Relaxed structures: Imma Zn2SnO4(001) [spinel (100)] on P42/mnm MgF2(110)

1 cell of Zn2SnO4(001) on 2 of MgF2(110), with [100] along [001]; the film is strained by +4.0% and +1.1% in the plane and −3.0% along its normal. The learned potential PET-MAD placed the film on the substrate, for up to three pairs of terminations. DFT then relaxed up to 6 Å on each side of the interface, with the rest of the substrate held and the rest of the film rigid, and the same atoms of each slab alone.

The strained slab of Imma Zn2SnO4(001) [spinel (100)] alone (48 O, 12 Sn and 24 Zn atoms), relaxed in r2SCAN+rVV10:
84
Lattice="6.0533 0 0 0 6.4861 0 0 0 38.4" pbc="T T F"
Zn 1.154 0.589 7.494
O 5.549 6.157 7.468
O 4.932 2.847 7.693
Zn 3.301 3.763 7.729
O 1.928 2.279 7.899
O 2.068 5.273 7.905
Zn 0.047 4.34 7.952
Zn 4.778 1.07 8.548
O 0.664 0.685 9.906
O 3.377 0.733 9.901
Sn 1.93 2.341 9.943
O 3.352 3.913 9.97
O 0.593 3.995 9.954
Sn 2.057 5.547 9.956
Zn 5.004 3.948 11.131
Zn 0.485 0.683 12.011
Zn 3.519 0.733 12.022
O 1.983 2.212 11.961
O 2.028 5.699 11.967
O 5.03 2.202 12.099
O 5.029 5.695 12.101
Zn 2.009 3.95 12.945
O 0.363 0.707 14.13
O 3.656 0.707 14.13
Sn 5.037 2.328 14.119
O 0.361 3.95 14.11
O 3.658 3.95 14.109
Sn 5.037 5.572 14.12
Zn 2.01 0.707 15.295
O 5.037 2.45 16.141
O 5.036 5.451 16.141
Zn 0.495 3.95 16.22
Zn 3.522 3.95 16.218
O 2.008 2.45 16.296
O 2.009 5.451 16.296
Zn 5.036 0.707 17.143
O 0.632 0.707 18.308
O 3.388 0.707 18.308
Sn 2.01 2.329 18.318
O 0.63 3.95 18.329
O 3.389 3.95 18.329
Sn 2.01 5.571 18.317
Zn 5.036 3.95 19.494
O 2.01 2.208 20.339
O 2.01 5.693 20.34
Zn 0.496 0.707 20.417
Zn 3.522 0.707 20.418
O 5.036 2.207 20.495
O 5.035 5.693 20.495
Zn 2.009 3.95 21.342
O 0.363 0.707 22.528
O 3.656 0.707 22.527
Sn 5.037 2.328 22.516
O 0.361 3.95 22.507
O 3.658 3.95 22.506
Sn 5.037 5.572 22.517
Zn 2.01 0.707 23.693
O 5.037 2.45 24.539
O 5.036 5.451 24.538
Zn 0.495 3.95 24.617
Zn 3.522 3.95 24.616
O 2.008 2.45 24.694
O 2.009 5.451 24.694
Zn 5.036 0.707 25.541
O 0.641 0.706 26.703
O 3.377 0.706 26.702
Sn 2.01 2.328 26.716
O 0.644 3.948 26.696
O 3.374 3.95 26.696
Sn 2.01 5.571 26.716
Zn 5.036 3.949 27.804
O 2.006 2.223 28.748
O 2.005 5.673 28.748
Zn 0.522 0.706 28.819
Zn 3.484 0.706 28.826
O 5.032 2.211 28.753
O 5.032 5.688 28.754
Zn 2.009 3.947 29.82
Sn 5.035 2.335 30.75
Sn 5.034 5.562 30.751
O 0.276 0.705 30.897
O 3.738 0.705 30.9
O 0.3 3.949 30.931
O 3.714 3.948 30.935

The interface (48 F, 24 Mg, 48 O, 12 Sn and 24 Zn atoms), relaxed in r2SCAN+rVV10:
156
Lattice="6.0533 0 0 0 6.4861 0 0 0 57.6" pbc="T T F"
F 3.024 0.006 6.656
F 6.051 0.006 6.656
Mg 1.512 0.001 7.807
Mg 4.538 0.001 7.807
F 1.515 4.469 7.843
F 4.542 4.469 7.843
F 1.515 2.018 7.855
F 4.542 2.018 7.855
Mg 0.002 3.244 8.062
Mg 3.028 3.244 8.062
F 3.025 6.482 9.213
F 6.051 6.482 9.213
F 0 3.248 9.969
F 3.027 3.248 9.969
Mg 0 0 11.186
Mg 3.027 0 11.186
F 1.514 1.288 11.219
F 4.54 1.288 11.219
F 1.514 5.201 11.224
F 4.541 5.201 11.224
Mg 1.513 3.245 11.266
Mg 4.54 3.245 11.266
F 0 3.243 12.517
F 3.027 3.243 12.517
F 0 0 13.2
F 3.027 0 13.2
Mg 1.513 0 14.48
Mg 4.54 0 14.48
F 1.513 1.963 14.48
F 4.54 1.963 14.48
Mg 0 3.243 14.48
Mg 3.027 3.243 14.48
F 1.513 4.523 14.48
F 4.54 4.523 14.48
F 0 0 15.76
F 3.027 0 15.76
F 0 3.243 16.443
F 3.027 3.243 16.443
Mg 0 0 17.723
Mg 3.027 0 17.723
F 1.513 1.28 17.723
F 4.54 1.28 17.723
Mg 1.513 3.243 17.723
Mg 4.54 3.243 17.723
F 1.513 5.206 17.723
F 4.54 5.206 17.723
F 0 3.243 19.003
F 3.027 3.243 19.003
F 0 0 19.686
F 3.027 0 19.686
F 1.514 4.523 20.94
F 4.535 4.523 20.938
F 1.511 1.956 21.021
F 4.538 1.956 21.02
Mg 3.025 3.251 21.006
Mg 6.051 3.253 20.987
Mg 1.504 6.477 20.963
Mg 4.548 6.477 20.962
F 3.025 6.428 22.232
F 6.051 6.42 22.289
F 6.045 3.385 22.94
F 3.021 3.37 22.992
Mg 3.022 0.076 24.138
F 1.503 1.284 24.152
F 4.539 1.285 24.156
Mg 6.048 0.048 24.28
Mg 1.469 3.283 24.318
Mg 4.564 3.283 24.328
F 1.546 5.299 24.469
F 4.498 5.299 24.468
F 3.011 2.991 25.485
F 6.046 3.135 25.462
O 1.689 0.958 27.468
O 4.285 0.959 27.471
Sn 2.986 2.62 27.617
O 1.666 4.256 27.576
O 4.31 4.256 27.576
Sn 2.987 5.832 27.757
Zn 6.013 4.249 28.647
Zn 1.433 1.022 29.617
Zn 4.531 1.022 29.622
O 2.984 2.492 29.627
O 6.01 2.521 29.701
O 2.982 5.999 29.728
O 6.011 5.987 29.703
Zn 2.982 4.221 30.645
O 1.323 1.013 31.745
O 4.639 1.012 31.746
Sn 6.008 2.626 31.737
O 1.317 4.246 31.737
O 4.647 4.246 31.737
Sn 6.008 5.877 31.732
Zn 2.98 1.01 32.906
O 6.007 2.752 33.752
Zn 1.465 4.253 33.83
Zn 4.493 4.253 33.829
O 6.006 5.753 33.751
O 2.979 2.753 33.907
O 2.979 5.753 33.907
Zn 6.006 1.01 34.754
O 1.602 1.01 35.918
O 4.358 1.01 35.919
Sn 2.98 2.632 35.929
O 1.6 4.253 35.939
O 4.36 4.253 35.94
Sn 2.98 5.874 35.928
Zn 6.006 4.253 37.105
O 2.98 2.51 37.95
Zn 1.466 1.01 38.028
Zn 4.492 1.01 38.029
O 2.98 5.995 37.95
O 6.006 2.51 38.105
O 6.005 5.996 38.105
Zn 2.98 4.253 38.953
O 1.333 1.01 40.138
O 4.627 1.01 40.138
Sn 6.007 2.631 40.127
O 1.331 4.253 40.118
O 4.628 4.253 40.117
Sn 6.007 5.875 40.128
Zn 2.98 1.01 41.303
O 6.007 2.752 42.149
O 6.006 5.753 42.149
Zn 1.465 4.253 42.228
Zn 4.493 4.253 42.227
O 2.979 2.753 42.304
O 2.979 5.753 42.304
Zn 6.006 1.01 43.152
O 1.602 1.01 44.316
O 4.358 1.01 44.317
Sn 2.98 2.632 44.327
O 1.6 4.253 44.337
O 4.36 4.253 44.337
Sn 2.98 5.874 44.326
Zn 6.006 4.253 45.502
O 2.98 2.51 46.347
O 2.98 5.995 46.348
Zn 1.466 1.01 46.425
Zn 4.492 1.01 46.426
O 6.006 2.499 46.458
O 6.006 6.008 46.458
Zn 2.98 4.252 47.328
O 1.311 4.252 48.45
Sn 6.007 2.654 48.475
O 4.648 4.251 48.451
Sn 6.007 5.849 48.475
O 1.291 1.01 48.567
O 4.668 1.008 48.571
Zn 2.977 1.009 49.89
Zn 4.285 4.25 50.546
O 2.974 2.783 50.636
O 6 2.818 50.56
Zn 1.665 4.252 50.552
O 2.978 5.719 50.633
O 6.004 5.686 50.561
Zn 5.995 1.009 50.918

The strained slab of Imma Zn2SnO4(001) [spinel (100)] alone (48 O, 12 Sn and 24 Zn atoms), relaxed in r2SCAN+rVV10:
84
Lattice="6.0533 0 0 0 6.4861 0 0 0 38.4" pbc="T T F"
O 1.677 1.018 7.529
O 4.27 1.018 7.53
O 1.653 4.261 7.5
O 4.294 4.261 7.5
Sn 2.974 2.649 7.681
Sn 2.974 5.873 7.681
Zn 6 4.261 8.628
Zn 1.426 1.018 9.613
Zn 4.518 1.018 9.615
O 2.973 2.531 9.67
O 6 2.539 9.687
O 2.973 5.992 9.67
O 6 5.982 9.687
Zn 2.974 4.261 10.645
O 1.316 1.018 11.725
O 4.632 1.018 11.725
Sn 6.001 2.639 11.721
O 1.31 4.261 11.734
O 4.638 4.261 11.734
Sn 6.001 5.883 11.72
Zn 2.975 1.019 12.893
O 6.002 2.761 13.739
O 6.001 5.762 13.738
Zn 1.46 4.261 13.817
Zn 4.487 4.261 13.816
O 2.973 2.761 13.894
O 2.974 5.762 13.894
Zn 6.001 1.018 14.741
O 1.597 1.019 15.905
O 4.353 1.018 15.906
Sn 2.975 2.641 15.916
O 1.595 4.261 15.926
O 4.354 4.262 15.927
Sn 2.975 5.882 15.915
Zn 6.001 4.262 17.092
O 2.974 2.519 17.937
O 2.975 6.004 17.938
Zn 1.461 1.018 18.015
Zn 4.487 1.018 18.016
O 6.001 2.519 18.092
O 6 6.004 18.093
Zn 2.974 4.261 18.94
O 1.328 1.019 20.125
O 4.622 1.018 20.125
Sn 6.002 2.639 20.114
O 1.326 4.261 20.105
O 4.623 4.262 20.104
Sn 6.002 5.884 20.115
Zn 2.975 1.019 21.29
O 6.002 2.761 22.136
O 6.001 5.762 22.136
Zn 1.46 4.261 22.215
Zn 4.487 4.261 22.214
O 2.973 2.761 22.291
O 2.974 5.762 22.291
Zn 6.001 1.018 23.139
O 1.597 1.019 24.303
O 4.353 1.018 24.304
Sn 2.975 2.641 24.314
O 1.595 4.261 24.324
O 4.354 4.262 24.324
Sn 2.975 5.882 24.313
Zn 6.001 4.262 25.489
O 2.974 2.519 26.334
O 2.975 6.004 26.335
Zn 1.461 1.018 26.412
Zn 4.487 1.018 26.413
O 6.001 2.508 26.445
O 6.001 6.017 26.445
Zn 2.975 4.261 27.315
O 1.305 4.26 28.437
O 4.643 4.26 28.438
Sn 6.002 2.663 28.462
Sn 6.002 5.858 28.462
O 1.286 1.018 28.555
O 4.662 1.017 28.558
Zn 2.972 1.017 29.877
O 5.995 2.827 30.547
Zn 1.66 4.261 30.539
Zn 4.279 4.259 30.533
O 5.999 5.695 30.547
O 2.969 2.792 30.623
O 2.973 5.728 30.62
Zn 5.99 1.018 30.905
